Relaxed structures: TiN(001) on CaWO4(112) (scheelite structure)

The metal film is strained to fit the substrate, and the learned potential PET-MAD placed it. DFT then relaxed the substrate's upper half and the film's two nearest planes, with the rest of the film rigid.

The interface (18 Ca, 68 N, 72 O, 68 Ti and 18 W atoms), relaxed in r2SCAN+rVV10:
244
Lattice="0 6.7313 0 -22.1319 0 0 0 0 28.986" pbc="T T F"
O -16.494 5.876 5.5
O -9.117 5.876 5.5
O -1.74 5.876 5.5
O -16.18 2.145 6.403
O -8.802 2.145 6.403
O -1.425 2.145 6.403
O -21.758 4.365 6.609
O -14.381 4.365 6.609
O -7.004 4.365 6.609
O -20.604 1.758 6.784
O -13.227 1.758 6.784
O -5.85 1.758 6.784
W -22.083 2.727 7.193
W -14.706 2.727 7.193
W -7.329 2.727 7.193
W -16.646 6.065 7.193
W -9.269 6.065 7.193
W -1.892 6.065 7.193
Ca -18.357 2.586 7.294
Ca -10.98 2.586 7.294
Ca -3.603 2.586 7.294
Ca -20.422 6.169 7.32
Ca -13.045 6.169 7.32
Ca -5.668 6.169 7.32
O -18.176 0.295 7.413
O -10.798 0.295 7.413
O -3.421 0.295 7.413
O -17.065 4.451 7.883
O -9.688 4.451 7.883
O -2.31 4.451 7.883
O -15.142 0.026 7.971
O -7.765 0.026 7.971
O -0.388 0.026 7.971
O -19.918 4.043 8.538
O -12.541 4.043 8.538
O -5.164 4.043 8.538
O -15.014 2.728 8.974
O -7.637 2.728 8.974
O -0.259 2.728 8.974
O -19.925 0.037 9.501
O -12.547 0.037 9.501
O -5.17 0.037 9.501
O -18.128 2.286 9.596
O -10.751 2.286 9.596
O -3.374 2.286 9.596
O -16.978 6.41 10.017
O -9.601 6.41 10.017
O -2.223 6.41 10.017
W -18.443 0.667 10.288
Ca -14.755 0.667 10.288
W -11.066 0.667 10.288
Ca -7.377 0.667 10.288
W -3.689 0.667 10.288
Ca 0 0.667 10.288
W -20.288 4.033 10.288
Ca -16.599 4.033 10.288
W -12.91 4.033 10.288
Ca -9.222 4.033 10.288
W -5.533 4.033 10.288
Ca -1.844 4.033 10.288
O -21.777 5.01 10.675
O -14.379 5.026 10.652
O -6.983 5.04 10.687
O -20.568 2.405 10.962
O -13.193 2.408 10.978
O -5.846 2.425 11.009
O -18.798 4.669 11.045
O -4.054 4.649 11.083
O -11.43 4.671 11.055
O -16.337 1.97 11.555
O -8.955 1.988 11.692
O -1.587 1.98 11.755
O -18.802 0.647 12.045
O -4.053 0.652 12.043
O -11.4 0.659 12.053
O -21.627 0.287 12.509
O -16.25 4.672 12.506
O -8.907 4.683 12.461
O -14.268 0.266 12.587
O -6.957 0.262 12.701
O -1.485 4.709 12.665
O -20.529 4.286 13.027
O -13.137 4.367 13.062
W -14.667 5.331 13.126
W -21.981 5.366 13.118
O -5.793 4.388 13.202
W -7.354 5.308 13.183
Ca -20.332 2.029 13.341
W -16.638 2.013 13.332
Ca -12.905 2.084 13.317
Ca -18.317 5.287 13.283
Ca -10.927 5.389 13.338
Ca -5.56 2.07 13.381
Ca -3.619 5.313 13.353
W -1.971 1.996 13.518
W -9.233 2.13 13.47
O -18.102 3.003 13.736
O -3.411 3.045 13.83
O -10.69 3.142 13.86
O -16.996 0.406 13.969
O -15.13 2.545 14.117
O -2.476 0.431 14.195
O -9.702 0.592 14.207
O -7.686 2.592 14.259
O -0.471 2.392 14.419
O -7.875 5.371 14.836
O -14.914 5.496 14.83
O -21.943 5.707 14.822
N -5.118 1.551 16.601
N -3.799 5.485 16.637
N -20.717 1.171 16.665
N -11.642 1.923 16.712
N -2.492 2.732 16.742
N -19.414 5.098 16.675
N -10.333 5.869 16.715
N -7.719 0.381 16.826
Ti -3.13 0.731 16.823
N -14.228 0.759 16.785
Ti -9.682 1.099 16.838
Ti -0.53 1.969 16.792
N -18.116 2.326 16.769
Ti -7.101 2.357 16.817
N -9.035 3.114 16.762
N -15.538 3.509 16.84
N -6.389 4.303 16.808
N -12.921 4.69 16.759
Ti -8.364 5.114 16.808
Ti -14.894 5.504 16.833
Ti -21.404 5.915 16.794
N -16.839 6.288 16.817
N -1.215 6.71 16.848
Ti -18.768 0.35 16.89
Ti -16.168 1.526 16.908
Ti -13.602 2.742 16.916
Ti -20.066 3.146 16.911
Ti -4.45 3.512 16.862
N -22.025 3.914 16.853
Ti -10.964 3.877 16.869
Ti -17.467 4.288 16.924
Ti -1.849 4.703 16.91
Ti -5.762 6.3 16.878
Ti -12.286 6.68 16.896
N -18.783 0.354 18.89
Ti -7.722 0.354 18.911
Ti -14.23 0.732 18.926
N -3.159 0.747 18.87
Ti -20.75 1.144 18.885
N -9.672 1.139 18.884
N -16.178 1.541 18.913
Ti -5.118 1.549 18.868
Ti -11.616 1.927 18.906
N -0.55 1.947 18.879
Ti -18.13 2.322 18.925
N -7.063 2.333 18.873
N -13.57 2.722 18.907
Ti -2.496 2.706 18.892
N -20.08 3.126 18.901
Ti -9.009 3.119 18.893
Ti -15.52 3.533 18.94
N -4.458 3.521 18.875
Ti -22.031 3.929 18.926
N -10.971 3.908 18.884
N -17.485 4.309 18.913
Ti -6.423 4.316 18.912
Ti -12.93 4.714 18.919
N -1.857 4.709 18.903
Ti -19.443 5.121 18.908
N -8.366 5.101 18.898
N -14.873 5.498 18.922
Ti -3.806 5.505 18.881
N -21.383 5.902 18.895
Ti -10.307 5.881 18.893
Ti -16.818 6.281 18.931
N -5.76 6.296 18.881
N -12.268 6.683 18.891
Ti -1.194 6.702 18.919
Ti -18.781 0.354 21.035
N -7.715 0.354 21.035
N -14.224 0.75 21.035
Ti -3.158 0.75 21.035
N -20.733 1.145 21.035
Ti -9.668 1.145 21.035
Ti -16.177 1.541 21.035
N -5.111 1.541 21.035
N -11.62 1.937 21.035
Ti -0.554 1.937 21.035
N -18.13 2.333 21.035
Ti -7.064 2.333 21.035
Ti -13.573 2.729 21.035
N -2.507 2.729 21.035
Ti -20.082 3.125 21.035
N -9.017 3.125 21.035
N -15.526 3.521 21.035
Ti -4.46 3.521 21.035
N -22.035 3.917 21.035
Ti -10.969 3.917 21.035
Ti -17.479 4.313 21.035
N -6.413 4.313 21.035
N -12.922 4.709 21.035
Ti -1.856 4.709 21.035
N -19.432 5.105 21.035
Ti -8.366 5.105 21.035
Ti -14.875 5.501 21.035
N -3.809 5.501 21.035
Ti -21.384 5.897 21.035
N -10.318 5.897 21.035
N -16.828 6.293 21.035
Ti -5.762 6.293 21.035
Ti -12.271 6.689 21.035
N -1.205 6.689 21.035
N -18.781 0.354 23.147
Ti -7.715 0.354 23.147
Ti -14.224 0.749 23.147
N -3.158 0.75 23.147
Ti -20.733 1.145 23.147
N -9.668 1.145 23.147
N -16.177 1.541 23.147
Ti -5.111 1.541 23.147
Ti -11.62 1.937 23.147
N -0.554 1.937 23.147
Ti -18.13 2.333 23.147
N -7.064 2.333 23.147
N -13.573 2.729 23.147
Ti -2.507 2.729 23.147
N -20.082 3.125 23.147
Ti -9.017 3.125 23.147
Ti -15.526 3.521 23.147
N -4.46 3.521 23.147
Ti -22.035 3.917 23.147
N -10.969 3.917 23.147
N -17.479 4.313 23.147
Ti -6.413 4.313 23.147
Ti -12.922 4.709 23.147
N -1.856 4.709 23.147
Ti -19.432 5.105 23.147
N -8.366 5.105 23.147
N -14.875 5.501 23.147
Ti -3.809 5.501 23.147
N -21.384 5.897 23.147
Ti -10.318 5.897 23.147
Ti -16.828 6.293 23.147
N -5.762 6.293 23.147
N -12.271 6.689 23.147
Ti -1.205 6.689 23.147

The substrate's slab alone (18 Ca, 72 O and 18 W atoms), relaxed in r2SCAN+rVV10:
108
Lattice="0 6.7313 0 -22.1319 0 0 0 0 28.986" pbc="T T F"
O -16.494 5.876 5.5
O -9.117 5.876 5.5
O -1.74 5.876 5.5
O -16.18 2.145 6.403
O -8.802 2.145 6.403
O -1.425 2.145 6.403
O -21.758 4.365 6.609
O -14.381 4.365 6.609
O -7.004 4.365 6.609
O -20.604 1.758 6.784
O -13.227 1.758 6.784
O -5.85 1.758 6.784
W -22.083 2.727 7.193
W -14.706 2.727 7.193
W -7.329 2.727 7.193
W -16.646 6.065 7.193
W -9.269 6.065 7.193
W -1.892 6.065 7.193
Ca -18.357 2.586 7.294
Ca -10.98 2.586 7.294
Ca -3.603 2.586 7.294
Ca -20.422 6.169 7.32
Ca -13.045 6.169 7.32
Ca -5.668 6.169 7.32
O -18.176 0.295 7.413
O -10.798 0.295 7.413
O -3.421 0.295 7.413
O -17.065 4.451 7.883
O -9.688 4.451 7.883
O -2.31 4.451 7.883
O -15.142 0.026 7.971
O -7.765 0.026 7.971
O -0.388 0.026 7.971
O -19.918 4.043 8.538
O -12.541 4.043 8.538
O -5.164 4.043 8.538
O -15.014 2.728 8.974
O -7.637 2.728 8.974
O -0.259 2.728 8.974
O -19.925 0.037 9.501
O -12.547 0.037 9.501
O -5.17 0.037 9.501
O -18.128 2.286 9.596
O -10.751 2.286 9.596
O -3.374 2.286 9.596
O -16.978 6.41 10.017
O -9.601 6.41 10.017
O -2.223 6.41 10.017
W -18.443 0.667 10.288
Ca -14.755 0.667 10.288
W -11.066 0.667 10.288
Ca -7.377 0.667 10.288
W -3.689 0.667 10.288
Ca 0 0.667 10.288
W -20.288 4.033 10.288
Ca -16.599 4.033 10.288
W -12.91 4.033 10.288
Ca -9.222 4.033 10.288
W -5.533 4.033 10.288
Ca -1.844 4.033 10.288
O -21.74 5.03 10.573
O -14.363 5.03 10.573
O -6.985 5.03 10.573
O -20.602 2.418 10.99
O -13.225 2.418 10.99
O -5.848 2.418 10.99
O -18.806 4.662 11.074
O -11.428 4.662 11.074
O -4.051 4.662 11.074
O -16.339 1.973 11.601
O -8.962 1.973 11.601
O -1.585 1.973 11.601
O -18.813 0.657 12.037
O -11.436 0.657 12.037
O -4.059 0.657 12.037
O -16.209 4.676 12.603
O -8.831 4.676 12.603
O -1.454 4.676 12.603
O -21.666 0.253 12.698
O -14.289 0.253 12.698
O -6.912 0.253 12.698
O -20.552 4.41 13.176
O -13.175 4.41 13.176
O -5.797 4.41 13.176
Ca -20.373 2.117 13.288
Ca -12.995 2.117 13.288
Ca -5.618 2.117 13.288
Ca -18.307 5.263 13.256
Ca -10.929 5.263 13.256
Ca -3.552 5.263 13.256
W -16.646 1.974 13.383
W -9.269 1.974 13.383
W -1.892 1.974 13.383
W -22.084 5.369 13.386
W -14.707 5.369 13.386
W -7.33 5.369 13.386
O -18.125 2.944 13.791
O -10.748 2.944 13.791
O -3.37 2.944 13.791
O -16.975 0.337 13.967
O -9.597 0.337 13.967
O -2.22 0.337 13.967
O -15.174 2.558 14.174
O -7.797 2.558 14.174
O -0.419 2.558 14.174
O -14.868 5.558 15.078
O -7.491 5.558 15.078
O -0.114 5.558 15.078

The strained film alone (68 N and 68 Ti atoms), relaxed in r2SCAN+rVV10:
136
Lattice="0 6.7313 0 -22.1319 0 0 0 0 28.986" pbc="T T F"
N -20.271 0.228 17.213
N -4.649 0.624 17.213
N -11.158 1.02 17.213
N -17.667 1.416 17.213
N -2.045 1.812 17.213
N -8.554 2.208 17.213
N -15.064 2.604 17.213
N -21.573 3 17.213
N -5.95 3.396 17.213
N -12.46 3.792 17.213
N -18.969 4.188 17.213
N -3.347 4.584 17.213
N -9.856 4.98 17.213
N -16.366 5.376 17.213
N -0.743 5.772 17.213
N -7.252 6.168 17.213
N -13.762 6.564 17.213
Ti -9.205 0.228 17.371
Ti -15.714 0.624 17.371
Ti -0.092 1.02 17.371
Ti -6.601 1.416 17.371
Ti -13.111 1.812 17.371
Ti -19.62 2.208 17.371
Ti -3.998 2.604 17.371
Ti -10.507 3 17.371
Ti -17.016 3.396 17.371
Ti -1.394 3.792 17.371
Ti -7.903 4.188 17.371
Ti -14.412 4.584 17.371
Ti -20.922 4.98 17.371
Ti -5.299 5.376 17.371
Ti -11.809 5.772 17.371
Ti -18.318 6.168 17.371
Ti -2.696 6.564 17.371
Ti -20.271 0.228 19.384
N -9.205 0.228 19.372
N -15.714 0.624 19.372
Ti -4.648 0.624 19.384
Ti -11.158 1.02 19.384
N -0.092 1.02 19.372
Ti -17.667 1.416 19.384
N -6.601 1.416 19.372
N -13.111 1.812 19.372
Ti -2.045 1.812 19.384
N -19.62 2.208 19.372
Ti -8.554 2.208 19.384
Ti -15.063 2.604 19.384
N -3.998 2.604 19.372
Ti -21.573 3 19.384
N -10.507 3 19.372
N -17.016 3.396 19.372
Ti -5.95 3.396 19.384
Ti -12.46 3.792 19.384
N -1.394 3.792 19.372
Ti -18.969 4.188 19.384
N -7.903 4.188 19.372
N -14.412 4.584 19.372
Ti -3.347 4.584 19.384
N -20.922 4.98 19.372
Ti -9.856 4.98 19.384
Ti -16.365 5.376 19.384
N -5.299 5.376 19.372
N -11.809 5.772 19.372
Ti -0.743 5.772 19.384
N -18.318 6.168 19.372
Ti -7.252 6.168 19.384
Ti -13.762 6.564 19.384
N -2.696 6.564 19.372
N -20.271 0.228 21.507
Ti -9.206 0.228 21.507
Ti -15.715 0.624 21.507
N -4.649 0.624 21.507
N -11.158 1.02 21.507
Ti -0.092 1.02 21.507
N -17.668 1.416 21.507
Ti -6.602 1.416 21.507
Ti -13.111 1.812 21.507
N -2.045 1.812 21.507
Ti -19.62 2.208 21.507
N -8.555 2.208 21.507
N -15.064 2.604 21.507
Ti -3.998 2.604 21.507
N -21.573 3 21.507
Ti -10.507 3 21.507
Ti -17.017 3.396 21.507
N -5.951 3.396 21.507
N -12.46 3.792 21.507
Ti -1.394 3.792 21.507
N -18.97 4.188 21.507
Ti -7.904 4.188 21.507
Ti -14.413 4.584 21.507
N -3.347 4.584 21.507
Ti -20.922 4.98 21.507
N -9.856 4.98 21.507
N -16.366 5.376 21.507
Ti -5.3 5.376 21.507
Ti -11.809 5.772 21.507
N -0.743 5.772 21.507
Ti -18.319 6.168 21.507
N -7.253 6.168 21.507
N -13.762 6.563 21.507
Ti -2.696 6.563 21.507
Ti -20.271 0.228 23.619
N -9.206 0.228 23.619
N -15.715 0.624 23.619
Ti -4.649 0.624 23.619
Ti -11.158 1.02 23.619
N -0.092 1.02 23.619
Ti -17.668 1.416 23.619
N -6.602 1.416 23.619
N -13.111 1.812 23.619
Ti -2.045 1.812 23.619
N -19.62 2.208 23.619
Ti -8.555 2.208 23.619
Ti -15.064 2.604 23.619
N -3.998 2.604 23.619
Ti -21.573 3 23.619
N -10.507 3 23.619
N -17.017 3.396 23.619
Ti -5.951 3.396 23.619
Ti -12.46 3.792 23.619
N -1.394 3.792 23.619
Ti -18.97 4.188 23.619
N -7.904 4.188 23.619
N -14.413 4.584 23.619
Ti -3.347 4.584 23.619
N -20.922 4.98 23.619
Ti -9.856 4.98 23.619
Ti -16.366 5.375 23.619
N -5.3 5.376 23.619
N -11.809 5.772 23.619
Ti -0.743 5.772 23.619
N -18.319 6.168 23.619
Ti -7.253 6.167 23.619
Ti -13.762 6.563 23.619
N -2.696 6.563 23.619
